Relaxed structures from a DFT study of Re on Si's site in Si3N4 (P63/m)

They can include metastable forms and reference structures, such as a clean host or a free molecule. Learned potentials proposed many of the starting structures, and made any amorphous part.

A periodic cell (N96ReSi71, charge +1, net moment 2 μB), relaxed in HSE06:
168
Lattice="0 -13.1593 0 11.3963 -6.5797 0 -3.7988 6.5797 11.6104" pbc="T T T"
Si 6.201 -7.736 0.63
N 8.619 -15.327 0.733
Si 5.385 -14.677 0.726
Si 10.028 -14.321 0.738
N 5.202 -12.954 0.727
N 1.372 -11.192 0.726
N 8.977 -11.182 0.744
Si -0.216 -10.506 0.729
Si 7.389 -10.489 0.73
N 0.001 -8.792 0.735
N 4.817 -8.76 0.703
N 7.592 -8.763 0.743
Si 1.59 -8.108 0.723
Si 9.193 -8.092 0.717
N 1.409 -6.384 0.723
N 8.981 -6.374 0.722
N 5.163 -4.552 0.69
Si 3.566 -3.886 0.711
N 1.035 -2.181 0.715
N 3.792 -2.179 0.727
Si 2.42 -1.14 0.719
N 6.141 -6.693 2.003
Si 5.994 -4.965 2.137
N 10.372 -17.608 2.188
Si 7.815 -15.8 2.185
N 6.222 -15.125 2.18
N 2.392 -13.356 2.173
N 10.016 -13.375 2.183
Si 5.17 -12.013 2.175
Si 9.831 -11.66 2.175
Si 2.211 -11.634 2.173
N 3.805 -10.958 2.178
N 6.586 -11.005 2.181
Si 4.013 -9.247 2.159
N 2.434 -8.548 2.175
N 10.075 -8.518 2.159
Si 1.39 -5.44 2.176
Si 8.941 -5.422 2.162
N 0.014 -4.393 2.176
N 2.784 -4.408 2.172
N 7.596 -4.354 2.183
Si 0.249 -2.687 2.164
N 8.622 -15.311 3.634
Si 5.387 -14.676 3.631
Si 10.037 -14.313 3.638
N 5.204 -12.953 3.63
N 8.998 -11.258 3.635
N 1.377 -11.185 3.622
Si 7.415 -10.615 3.632
Si -0.211 -10.5 3.626
N 7.753 -8.9 3.628
N 0.006 -8.789 3.631
N 4.827 -8.732 3.63
Si 1.597 -8.109 3.63
Si 9.303 -8.113 3.626
Re 6.421 -7.626 3.629
N 1.418 -6.385 3.629
N 8.816 -6.424 3.627
N 5.172 -4.609 3.63
Si 3.577 -3.904 3.628
N 1.036 -2.183 3.624
N 3.801 -2.193 3.627
Si 2.428 -1.147 3.62
Si 5.17 -12.013 5.084
Si 2.211 -11.633 5.071
N 3.805 -10.958 5.077
N 6.586 -11.005 5.084
Si 4.013 -9.247 5.101
N 2.434 -8.548 5.084
N -1.381 -6.796 5.094
Si 1.39 -5.44 5.083
Si 8.941 -5.421 5.093
Si -1.566 -5.082 5.095
Si 5.994 -4.965 5.122
N 0.013 -4.394 5.08
N 2.784 -4.408 5.085
N 7.597 -4.354 5.08
Si 0.248 -2.687 5.082
Si 7.816 -2.64 5.084
N 6.222 -1.966 5.081
N -1.322 -1.939 5.093
N 2.392 -0.196 5.066
N -1.025 2.131 5.063
N 6.141 -6.693 5.256
N 8.619 -15.325 6.536
N 5.201 -12.954 6.533
N 1.372 -11.189 6.517
N 8.977 -11.185 6.528
Si -0.217 -10.504 6.522
Si 7.39 -10.491 6.535
N 0.001 -8.79 6.527
N 7.592 -8.764 6.515
Si 1.59 -8.108 6.537
Si 9.192 -8.093 6.536
Si -1.367 -7.74 6.542
N 1.41 -6.384 6.536
N 8.98 -6.374 6.532
Si 3.567 -3.886 6.545
N 1.035 -2.182 6.531
N 3.792 -2.179 6.527
Si 5.385 -1.518 6.535
Si 2.419 -1.141 6.516
N 4.818 -8.761 6.556
Si 6.202 -7.736 6.628
N 5.164 -4.551 6.569
Si 5.175 -12.006 7.982
N 3.795 -10.968 7.985
N 6.577 -10.984 7.981
Si 4.002 -9.257 8.004
N 2.423 -8.552 7.99
N -1.404 -6.783 7.984
N 6.177 -6.771 8.043
Si 1.375 -5.431 7.986
Si -1.591 -5.061 7.985
Si 5.999 -5.043 8.01
N -0.003 -4.389 7.978
N 2.771 -4.402 7.992
N 7.592 -4.382 7.985
Si 0.212 -2.677 7.974
Si 7.807 -2.667 7.984
N -1.374 -1.968 7.978
N 6.224 -1.963 7.983
N 2.382 -0.196 7.959
Si -2.43 1.154 7.988
Si 2.202 1.526 7.97
N -1.026 2.167 7.973
Si 7.381 -10.488 9.437
N -0.005 -8.77 9.433
N 7.591 -8.773 9.436
Si 1.586 -8.099 9.439
Si -1.382 -7.729 9.435
N 1.407 -6.376 9.438
N -2.431 -4.608 9.432
Si 3.579 -3.902 9.442
N 1.016 -2.176 9.421
N 3.793 -2.188 9.433
Si -2.213 -1.521 9.432
Si 5.386 -1.517 9.432
Si 2.412 -1.15 9.393
N -2.397 0.202 9.433
N 5.202 0.206 9.432
N 1.365 1.982 9.414
Si -0.221 2.677 9.423
N -2.782 4.408 9.432
N 4.816 -8.757 9.451
Si 6.213 -7.732 9.474
N 5.165 -4.6 9.457
N 2.376 -0.191 10.826
Si 5.168 -12.004 10.878
N 3.792 -10.963 10.889
N 6.574 -10.994 10.888
Si 4.005 -9.249 10.897
N 2.425 -8.544 10.89
N -1.414 -6.778 10.881
N 6.193 -6.78 10.913
Si 1.376 -5.427 10.886
Si -1.595 -5.058 10.881
Si 6.006 -5.057 10.899
N -0.004 -4.389 10.88
N 2.777 -4.401 10.896
N 7.595 -4.387 10.888
Si 0.203 -2.679 10.866
Si 7.812 -2.674 10.88
N -1.377 -1.975 10.88
N 6.225 -1.965 10.884
Si -2.424 1.149 10.884
Si 2.198 1.537 10.86
N -1.029 2.176 10.875

A periodic cell (N96ReSi71, net moment 1 μB), relaxed in HSE06:
168
Lattice="0 -13.1593 0 11.3963 -6.5797 0 -3.7988 6.5797 11.6104" pbc="T T T"
N 8.619 -15.332 0.726
Si 5.389 -14.687 0.717
Si 10.022 -14.314 0.724
N 5.199 -12.967 0.708
N 1.383 -11.188 0.744
N 8.98 -11.188 0.712
Si 7.392 -10.495 0.68
N 0.003 -8.778 0.734
N 4.818 -8.755 0.724
N 7.597 -8.779 0.715
Si 1.593 -8.103 0.728
Si 9.187 -8.104 0.732
Si 6.218 -7.735 0.723
N 1.408 -6.38 0.721
N 8.996 -6.384 0.748
N 5.171 -4.61 0.721
Si 3.586 -3.91 0.726
N 1.018 -2.172 0.728
N 3.798 -2.198 0.728
Si 2.421 -1.154 0.731
Si -0.205 -10.494 0.771
N 6.581 -11.006 2.104
N 10.374 -17.565 2.208
Si 7.813 -15.83 2.177
N 6.225 -15.136 2.169
N 2.383 -13.367 2.182
N 9.999 -13.364 2.171
Si 5.175 -12.022 2.16
Si 2.212 -11.644 2.19
Si 9.819 -11.641 2.163
N 3.802 -10.972 2.182
Si 4.015 -9.26 2.171
N 2.434 -8.548 2.179
N 10.023 -8.548 2.184
N 6.184 -6.783 2.174
Si 1.379 -5.432 2.172
Si 8.973 -5.428 2.191
Si 6.006 -5.055 2.171
N 0.009 -4.387 2.164
N 2.78 -4.417 2.171
N 7.598 -4.385 2.179
Si 0.212 -2.673 2.178
Si 7.406 -10.503 3.526
N 8.622 -15.324 3.625
Si 5.375 -14.7 3.615
Si 10.028 -14.304 3.628
N 5.145 -12.993 3.596
N 1.365 -11.191 3.636
N 8.989 -11.18 3.602
Si -0.21 -10.473 3.643
N 0.017 -8.764 3.637
N 4.821 -8.766 3.624
N 7.592 -8.776 3.623
Si 1.61 -8.094 3.633
Si 9.186 -8.096 3.633
Si 6.209 -7.731 3.621
N 1.41 -6.375 3.626
N 8.993 -6.371 3.645
N 5.169 -4.585 3.613
Si 3.574 -3.913 3.622
N 1.019 -2.181 3.629
N 3.785 -2.207 3.629
Si 2.417 -1.158 3.63
N 6.511 -11.064 4.846
Si 5.124 -12.04 5.047
Si 2.178 -11.651 5.089
N 3.763 -10.985 5.086
Si 4.026 -9.291 5.067
N 2.465 -8.532 5.091
N -1.405 -6.777 5.074
N 6.117 -6.748 5.057
Si 1.361 -5.425 5.075
Si 8.981 -5.399 5.081
Si -1.625 -5.05 5.093
Si 5.997 -5.02 5.065
N -0.017 -4.387 5.076
N 2.771 -4.413 5.074
N 7.595 -4.371 5.077
Si 0.21 -2.68 5.078
Si 7.812 -2.655 5.078
N 6.22 -1.967 5.073
N -1.361 -1.947 5.08
N 2.377 -0.211 5.084
N -1.025 2.206 5.085
N 8.617 -15.317 6.531
N 5.207 -12.956 6.532
N 1.345 -11.198 6.536
N 8.932 -11.207 6.532
Si -0.223 -10.468 6.541
Re 7.074 -10.354 6.532
N 4.955 -8.9 6.53
N 0.008 -8.759 6.534
N 7.61 -8.549 6.529
Si 1.6 -8.092 6.529
Si 9.25 -8.033 6.533
Si -1.376 -7.713 6.532
Si 6.184 -7.627 6.528
N 1.398 -6.374 6.524
N 9.057 -6.319 6.537
N 5.17 -4.584 6.525
Si 3.574 -3.903 6.521
N 1.015 -2.182 6.532
N 3.793 -2.191 6.528
Si 5.388 -1.523 6.53
Si 2.411 -1.159 6.532
Si 5.123 -12.04 8.018
N 3.762 -10.984 7.983
Si 4.025 -9.29 7.993
N 2.464 -8.533 7.966
N -1.406 -6.777 7.99
N 6.118 -6.749 7.999
Si 1.36 -5.425 7.974
Si -1.625 -5.05 7.971
Si 5.999 -5.021 7.984
N -0.016 -4.387 7.983
N 2.771 -4.414 7.967
N 7.596 -4.371 7.982
Si 0.21 -2.68 7.985
Si 7.812 -2.655 7.985
N 6.221 -1.966 7.988
N -1.361 -1.948 7.987
N 2.377 -0.211 7.982
Si -2.414 1.181 7.992
Si 2.176 1.508 7.984
N -1.025 2.206 7.997
N 6.51 -11.065 8.217
N 0.015 -8.764 9.433
N 4.82 -8.766 9.437
N 7.593 -8.777 9.436
Si 1.608 -8.095 9.424
Si -1.369 -7.724 9.436
Si 6.21 -7.733 9.435
N 1.407 -6.377 9.421
N 5.172 -4.584 9.435
Si 3.576 -3.914 9.414
N 1.019 -2.18 9.434
N 3.786 -2.206 9.426
Si -2.21 -1.516 9.435
Si 5.375 -1.54 9.445
Si 2.417 -1.157 9.435
N -2.399 0.209 9.429
N 1.362 1.967 9.438
Si -0.212 2.687 9.444
N -2.774 4.415 9.438
Si 7.406 -10.503 9.536
N -2.408 -4.6 9.463
N 5.142 0.168 9.469
Si 5.172 -12.02 10.905
N 3.799 -10.971 10.889
Si 4.014 -9.259 10.889
N 2.432 -8.552 10.878
N -1.401 -6.784 10.894
N 6.188 -6.783 10.882
Si 1.379 -5.435 10.874
Si -1.577 -5.062 10.902
Si 6.012 -5.056 10.876
N 0.009 -4.388 10.894
N 2.781 -4.421 10.857
N 7.602 -4.385 10.877
Si 0.213 -2.675 10.884
Si 7.813 -2.67 10.886
N -1.372 -1.968 10.884
N 6.225 -1.975 10.892
N 2.382 -0.207 10.884
Si -2.42 1.153 10.885
Si 2.207 1.516 10.883
N -1.022 2.177 10.887
N 6.58 -11.006 10.959

A periodic cell (N96ReSi71, charge -1), relaxed in HSE06:
168
Lattice="0 -13.1593 0 11.3963 -6.5797 0 -3.7988 6.5797 11.6104" pbc="T T T"
N 8.618 -15.33 0.726
Si 5.389 -14.684 0.72
Si 10.023 -14.314 0.722
N 5.199 -12.967 0.712
N 1.388 -11.184 0.744
N 8.988 -11.187 0.71
Si 7.396 -10.499 0.688
N 0.004 -8.779 0.733
N 4.819 -8.754 0.727
N 7.598 -8.78 0.714
Si 1.594 -8.105 0.725
Si 9.188 -8.102 0.732
Si 6.22 -7.736 0.727
N 1.41 -6.381 0.72
N 8.994 -6.382 0.746
N 5.173 -4.612 0.723
Si 3.589 -3.911 0.727
N 1.019 -2.171 0.725
N 3.798 -2.198 0.729
Si 2.42 -1.152 0.729
Si -0.203 -10.497 0.762
N 6.59 -11.015 2.105
N 10.375 -17.564 2.204
Si 7.812 -15.829 2.178
N 6.224 -15.136 2.17
N 2.378 -13.367 2.18
N 10 -13.362 2.168
Si 5.18 -12.021 2.172
Si 2.215 -11.642 2.19
Si 9.825 -11.637 2.165
N 3.804 -10.971 2.182
Si 4.016 -9.261 2.175
N 2.434 -8.548 2.178
N 10.025 -8.544 2.184
N 6.186 -6.786 2.178
Si 1.382 -5.432 2.17
Si 8.975 -5.429 2.189
Si 6.009 -5.059 2.174
N 0.016 -4.386 2.156
N 2.784 -4.42 2.171
N 7.599 -4.385 2.18
Si 0.213 -2.672 2.177
N 8.621 -15.32 3.625
Si 5.371 -14.695 3.618
Si 10.026 -14.295 3.631
N 5.115 -12.999 3.595
N 1.364 -11.19 3.634
N 9.01 -11.164 3.596
Si -0.208 -10.467 3.637
Si 7.406 -10.531 3.554
N 0.015 -8.757 3.632
N 4.816 -8.765 3.625
N 7.59 -8.788 3.628
Si 1.61 -8.093 3.633
Si 9.181 -8.103 3.638
Si 6.212 -7.741 3.631
N 1.411 -6.374 3.624
N 8.993 -6.372 3.644
N 5.172 -4.582 3.612
Si 3.575 -3.915 3.624
N 1.026 -2.185 3.624
N 3.783 -2.21 3.63
Si 2.418 -1.156 3.63
N 6.533 -11.134 4.831
Si 5.137 -12.027 5.056
Si 2.179 -11.649 5.089
N 3.757 -10.982 5.087
Si 4.028 -9.292 5.073
N 2.46 -8.533 5.09
N -1.407 -6.769 5.074
N 6.103 -6.745 5.053
Si 1.357 -5.424 5.075
Si 8.988 -5.394 5.079
Si -1.639 -5.031 5.108
Si 5.998 -5.024 5.065
N -0.013 -4.385 5.071
N 2.775 -4.42 5.074
N 7.596 -4.37 5.076
Si 0.216 -2.681 5.077
Si 7.808 -2.652 5.078
N 6.217 -1.967 5.074
N -1.342 -1.931 5.076
N 2.365 -0.211 5.083
N -1.025 2.221 5.078
N 8.615 -15.315 6.531
N 5.167 -12.968 6.532
N 1.338 -11.199 6.536
N 8.932 -11.167 6.531
Si -0.226 -10.461 6.54
Re 7.027 -10.258 6.531
N 4.935 -8.876 6.531
N 0.004 -8.752 6.534
N 7.639 -8.47 6.529
Si 1.599 -8.091 6.529
Si -1.38 -7.703 6.531
Si 6.19 -7.633 6.528
N 1.398 -6.372 6.525
N 9.102 -6.297 6.535
N 5.172 -4.581 6.525
Si 3.574 -3.907 6.522
N 1.023 -2.188 6.531
N 3.789 -2.198 6.528
Si 5.38 -1.517 6.531
Si -2.128 -1.439 6.533
Si 2.412 -1.158 6.533
Si 5.136 -12.027 8.009
N 3.756 -10.982 7.983
Si 4.027 -9.292 7.988
N 2.459 -8.534 7.969
N -1.408 -6.769 7.988
N 6.104 -6.746 8.004
Si 1.357 -5.424 7.976
Si -1.639 -5.03 7.955
Si 5.999 -5.024 7.985
N -0.012 -4.385 7.988
N 2.775 -4.421 7.969
N 7.597 -4.37 7.981
Si 0.216 -2.681 7.986
Si 7.809 -2.652 7.983
N 6.217 -1.966 7.987
N -1.342 -1.932 7.989
N 2.365 -0.211 7.983
Si -2.408 1.186 7.991
Si 2.177 1.51 7.983
N -1.025 2.221 8.002
N 6.532 -11.135 8.231
N 0.013 -8.757 9.438
N 4.816 -8.765 9.437
N 7.591 -8.789 9.431
Si 1.608 -8.093 9.425
Si -1.372 -7.715 9.432
Si 6.212 -7.742 9.426
N 1.409 -6.375 9.425
N 5.176 -4.581 9.436
Si 3.578 -3.916 9.416
N 1.026 -2.184 9.438
N 3.784 -2.21 9.425
Si -2.214 -1.525 9.428
Si 5.371 -1.535 9.444
Si 2.419 -1.156 9.436
N -2.398 0.208 9.427
N 1.36 1.968 9.441
Si -0.211 2.694 9.446
N -2.775 4.418 9.436
Si 7.406 -10.532 9.507
N -2.386 -4.583 9.467
N 5.112 0.161 9.47
Si 5.176 -12.02 10.894
N 3.799 -10.97 10.892
Si 4.014 -9.26 10.887
N 2.431 -8.552 10.88
N -1.401 -6.781 10.894
N 6.191 -6.787 10.878
Si 1.383 -5.434 10.879
Si -1.572 -5.056 10.899
Si 6.014 -5.06 10.874
N 0.017 -4.386 10.902
N 2.788 -4.425 10.86
N 7.604 -4.386 10.874
Si 0.215 -2.673 10.885
Si 7.812 -2.669 10.883
N -1.369 -1.965 10.883
N 6.226 -1.973 10.891
N 2.377 -0.208 10.887
Si -2.419 1.151 10.881
Si 2.209 1.516 10.884
N -1.021 2.178 10.889
N 6.587 -11.014 10.956

A periodic cell (N96ReSi71, charge +1, net moment 2 μB), relaxed in DD-r2SCAN (24.8% exact exchange):
168
Lattice="0 -13.1054 0 11.3496 -6.5527 0 -3.7832 6.5527 11.5686" pbc="T T T"
Si 6.174 -7.705 0.628
N 8.581 -15.265 0.731
Si 5.361 -14.614 0.723
Si 9.984 -14.264 0.736
N 5.18 -12.899 0.724
N 1.368 -11.147 0.723
N 8.941 -11.137 0.742
Si -0.213 -10.462 0.727
Si 7.361 -10.446 0.729
N 0 -8.755 0.732
N 4.795 -8.726 0.701
N 7.56 -8.727 0.741
Si 1.581 -8.072 0.72
Si 9.154 -8.056 0.715
N 1.403 -6.355 0.721
N 8.944 -6.345 0.72
N 5.144 -4.534 0.688
Si 3.554 -3.87 0.708
N 1.029 -2.173 0.712
N 3.776 -2.17 0.724
Si 2.408 -1.138 0.717
N 6.117 -6.667 1.996
Si 3.991 -9.211 2.149
Si 5.97 -4.947 2.129
N 10.331 -17.533 2.18
Si 7.78 -15.735 2.177
N 6.194 -15.061 2.173
N 2.381 -13.305 2.166
N 9.974 -13.323 2.175
Si 5.15 -11.961 2.168
Si 2.201 -11.59 2.166
Si 9.791 -11.615 2.168
N 6.56 -10.958 2.174
N 3.788 -10.915 2.169
N 2.42 -8.513 2.167
N 10.031 -8.482 2.152
Si 1.386 -5.415 2.168
Si 8.907 -5.397 2.155
N 0.014 -4.375 2.169
N 2.775 -4.389 2.164
N 7.565 -4.336 2.175
Si 0.245 -2.675 2.157
N 8.584 -15.249 3.621
Si 5.363 -14.613 3.618
Si 9.993 -14.256 3.625
N 5.181 -12.898 3.617
N 8.963 -11.212 3.622
N 1.373 -11.141 3.61
Si 7.388 -10.571 3.62
Si -0.208 -10.457 3.613
N 7.723 -8.863 3.616
N 0.005 -8.752 3.618
N 4.797 -8.704 3.617
Si 1.588 -8.073 3.617
Si 9.264 -8.076 3.614
Re 6.384 -7.603 3.616
N 1.412 -6.356 3.617
N 8.789 -6.393 3.615
N 5.153 -4.592 3.617
Si 3.565 -3.889 3.616
N 1.03 -2.176 3.611
N 3.785 -2.184 3.614
Si 2.416 -1.145 3.607
N 2.381 -0.199 5.048
N -1.019 2.126 5.046
Si 5.15 -11.961 5.066
Si 2.201 -11.59 5.053
N 6.56 -10.958 5.065
N 3.788 -10.915 5.06
Si 3.991 -9.211 5.085
N 2.42 -8.512 5.067
N -1.375 -6.77 5.076
Si 1.386 -5.416 5.065
Si 8.907 -5.397 5.075
Si -1.559 -5.063 5.077
Si 5.97 -4.947 5.105
N 0.013 -4.376 5.063
N 2.775 -4.389 5.067
N 7.565 -4.336 5.062
Si 0.244 -2.676 5.065
Si 7.781 -2.629 5.066
N 6.194 -1.956 5.064
N -1.319 -1.93 5.075
N 6.117 -6.667 5.237
N 8.581 -15.263 6.513
N 5.18 -12.899 6.51
N 1.367 -11.144 6.494
N 8.941 -11.14 6.504
Si -0.214 -10.46 6.499
Si 7.362 -10.448 6.512
N 0 -8.753 6.505
N 4.796 -8.726 6.532
N 7.56 -8.728 6.491
Si 1.582 -8.072 6.514
Si 9.153 -8.056 6.512
Si -1.364 -7.709 6.519
N 1.404 -6.355 6.513
N 8.944 -6.345 6.509
N 5.145 -4.534 6.546
Si 3.555 -3.871 6.522
N 1.028 -2.175 6.508
N 3.776 -2.17 6.504
Si 5.362 -1.508 6.512
Si 2.407 -1.139 6.493
Si 6.174 -7.706 6.605
N -0.003 -4.371 7.949
Si 0.208 -2.666 7.946
N -1.371 -1.959 7.95
N 2.372 -0.197 7.93
Si 2.194 1.517 7.941
N -1.02 2.16 7.945
Si 5.155 -11.954 7.954
N 3.779 -10.923 7.957
N 6.552 -10.937 7.953
Si 3.983 -9.219 7.976
N 2.41 -8.516 7.962
N -1.399 -6.757 7.956
N 6.151 -6.745 8.014
Si 1.371 -5.406 7.958
Si -1.585 -5.042 7.957
Si 5.975 -5.024 7.982
N 2.761 -4.383 7.964
N 7.561 -4.364 7.957
Si 7.772 -2.655 7.955
N 6.196 -1.954 7.955
Si -2.418 1.152 7.959
Si 7.353 -10.445 9.403
N -0.006 -8.734 9.4
N 4.794 -8.722 9.417
N 7.56 -8.736 9.402
Si 1.578 -8.063 9.405
Si -1.378 -7.699 9.401
Si 6.185 -7.702 9.441
N 1.401 -6.347 9.404
N -2.419 -4.589 9.398
N 5.145 -4.581 9.424
Si 3.567 -3.886 9.408
N 1.009 -2.168 9.387
N 3.777 -2.178 9.399
Si -2.205 -1.511 9.398
Si 5.363 -1.508 9.398
Si 2.4 -1.147 9.36
N -2.388 0.204 9.399
N 5.18 0.208 9.398
N 1.361 1.973 9.38
Si -0.218 2.666 9.39
N -2.773 4.389 9.398
Si 5.148 -11.953 10.839
N 6.549 -10.947 10.849
N -1.408 -6.753 10.842
Si 1.372 -5.402 10.847
Si -1.588 -5.04 10.842
N -0.004 -4.371 10.841
N 7.564 -4.368 10.849
Si 0.199 -2.667 10.827
Si 7.777 -2.662 10.841
N -1.374 -1.965 10.84
N 6.197 -1.956 10.845
N 2.366 -0.192 10.788
Si -2.413 1.147 10.845
Si 2.19 1.528 10.821
N -1.023 2.169 10.836
N 3.777 -10.918 10.85
Si 3.986 -9.21 10.858
N 2.412 -8.508 10.851
N 6.167 -6.755 10.873
Si 5.982 -5.038 10.86
N 2.767 -4.381 10.857

A periodic cell (N96ReSi71, net moment 1 μB), relaxed in DD-r2SCAN (24.8% exact exchange):
168
Lattice="0 -13.1054 0 11.3496 -6.5527 0 -3.7832 6.5527 11.5686" pbc="T T T"
N 8.581 -15.272 0.724
Si 5.365 -14.625 0.715
Si 9.978 -14.259 0.722
N 5.177 -12.913 0.706
N 1.379 -11.144 0.743
N 8.945 -11.144 0.711
Si 7.364 -10.454 0.679
N 0.003 -8.743 0.732
N 4.796 -8.722 0.722
N 7.565 -8.744 0.713
Si 1.585 -8.069 0.726
Si 9.148 -8.07 0.731
Si 6.19 -7.707 0.721
N 1.401 -6.353 0.72
N 8.958 -6.357 0.747
N 5.152 -4.594 0.72
Si 3.574 -3.896 0.725
N 1.012 -2.165 0.727
N 3.782 -2.191 0.726
Si 2.409 -1.153 0.729
Si -0.202 -10.453 0.77
N 6.555 -10.962 2.097
N 10.333 -17.494 2.201
Si 7.778 -15.766 2.17
N 6.197 -15.075 2.162
N 2.374 -13.316 2.176
N 9.958 -13.313 2.163
Si 5.154 -11.972 2.152
Si 2.204 -11.6 2.184
Si 9.78 -11.598 2.157
N 3.786 -10.928 2.175
Si 3.995 -9.223 2.165
N 2.422 -8.514 2.171
N 9.979 -8.514 2.178
N 6.158 -6.758 2.167
Si 1.375 -5.409 2.165
Si 8.938 -5.405 2.185
Si 5.983 -5.038 2.164
N 0.008 -4.37 2.158
N 2.77 -4.398 2.164
N 7.567 -4.368 2.173
Si 0.208 -2.663 2.171
Si 7.377 -10.462 3.514
N 8.584 -15.264 3.613
Si 5.351 -14.639 3.603
Si 9.985 -14.249 3.616
N 5.122 -12.939 3.582
N 1.362 -11.148 3.624
N 8.953 -11.137 3.59
Si -0.206 -10.432 3.631
N 0.016 -8.729 3.623
N 4.798 -8.732 3.612
N 7.56 -8.742 3.612
Si 1.601 -8.06 3.62
Si 9.146 -8.061 3.622
Si 6.181 -7.703 3.609
N 1.404 -6.348 3.613
N 8.956 -6.344 3.634
N 5.15 -4.568 3.601
Si 3.562 -3.899 3.61
N 1.012 -2.174 3.617
N 3.769 -2.199 3.617
Si 2.404 -1.156 3.618
N 6.484 -11.021 4.828
Si 5.104 -11.991 5.027
N 6.092 -6.723 5.039
Si 5.974 -5.002 5.048
Si 2.171 -11.607 5.071
N 3.749 -10.94 5.068
Si 4.006 -9.252 5.05
N 2.451 -8.498 5.073
N -1.398 -6.755 5.056
Si 1.358 -5.402 5.057
Si 8.946 -5.375 5.064
Si -1.614 -5.035 5.073
N -0.015 -4.37 5.058
N 2.762 -4.395 5.057
N 7.564 -4.353 5.06
Si 0.206 -2.67 5.061
Si 7.777 -2.644 5.061
N 6.192 -1.958 5.056
N -1.359 -1.941 5.063
N 2.367 -0.214 5.066
N -1.019 2.197 5.068
N 8.579 -15.256 6.509
N 5.185 -12.9 6.51
N 1.342 -11.154 6.514
N 8.905 -11.168 6.51
Si -0.22 -10.427 6.518
Re 7.056 -10.316 6.509
N 4.926 -8.857 6.508
N 0.008 -8.724 6.512
N 7.578 -8.51 6.507
Si 1.592 -8.057 6.506
Si 9.21 -7.998 6.511
Si -1.372 -7.685 6.51
Si 6.155 -7.597 6.506
N 1.393 -6.346 6.502
N 9.021 -6.291 6.514
N 5.151 -4.566 6.502
Si 3.563 -3.888 6.498
N 1.009 -2.176 6.509
N 3.777 -2.183 6.506
Si 5.364 -1.514 6.508
Si 2.399 -1.157 6.51
N 2.45 -8.499 7.939
Si 1.358 -5.402 7.946
Si -1.614 -5.035 7.946
N 2.763 -4.395 7.939
Si 5.103 -11.991 7.993
N 3.747 -10.94 7.955
Si 4.005 -9.252 7.965
N -1.398 -6.754 7.963
N 6.094 -6.724 7.972
Si 5.975 -5.003 7.957
N -0.015 -4.37 7.957
N 7.565 -4.354 7.954
Si 0.206 -2.669 7.957
Si 7.777 -2.644 7.957
N 6.193 -1.957 7.96
N -1.359 -1.941 7.959
N 2.367 -0.213 7.954
Si -2.403 1.177 7.965
Si 2.169 1.499 7.956
N -1.018 2.197 7.97
N 6.484 -11.022 8.19
N 0.014 -8.73 9.402
N 4.798 -8.732 9.403
N 7.561 -8.743 9.403
Si 1.6 -8.061 9.391
Si -1.366 -7.696 9.404
Si 6.182 -7.704 9.402
N 1.402 -6.35 9.388
N -2.396 -4.584 9.43
N 5.153 -4.567 9.402
Si 3.564 -3.899 9.381
N 1.012 -2.173 9.401
N 3.769 -2.199 9.393
Si -2.203 -1.509 9.401
Si 5.352 -1.533 9.413
Si 2.404 -1.156 9.402
N -2.389 0.209 9.396
N 5.12 0.167 9.438
N 1.359 1.956 9.405
Si -0.209 2.674 9.411
N -2.765 4.394 9.405
Si 7.377 -10.463 9.503
N 2.42 -8.517 10.839
N 6.163 -6.759 10.843
Si 1.374 -5.412 10.835
Si 5.988 -5.039 10.838
N 2.771 -4.403 10.818
N 7.57 -4.369 10.839
Si 0.209 -2.664 10.846
Si 7.778 -2.66 10.848
N -1.369 -1.961 10.846
N 2.372 -0.21 10.846
Si -2.409 1.149 10.846
Si 2.199 1.506 10.845
N -1.016 2.167 10.849
Si 5.152 -11.97 10.868
N 6.554 -10.961 10.921
N 3.783 -10.927 10.851
Si 3.994 -9.222 10.851
N -1.395 -6.76 10.856
Si -1.57 -5.045 10.864
N 0.009 -4.371 10.856
N 6.197 -1.967 10.854
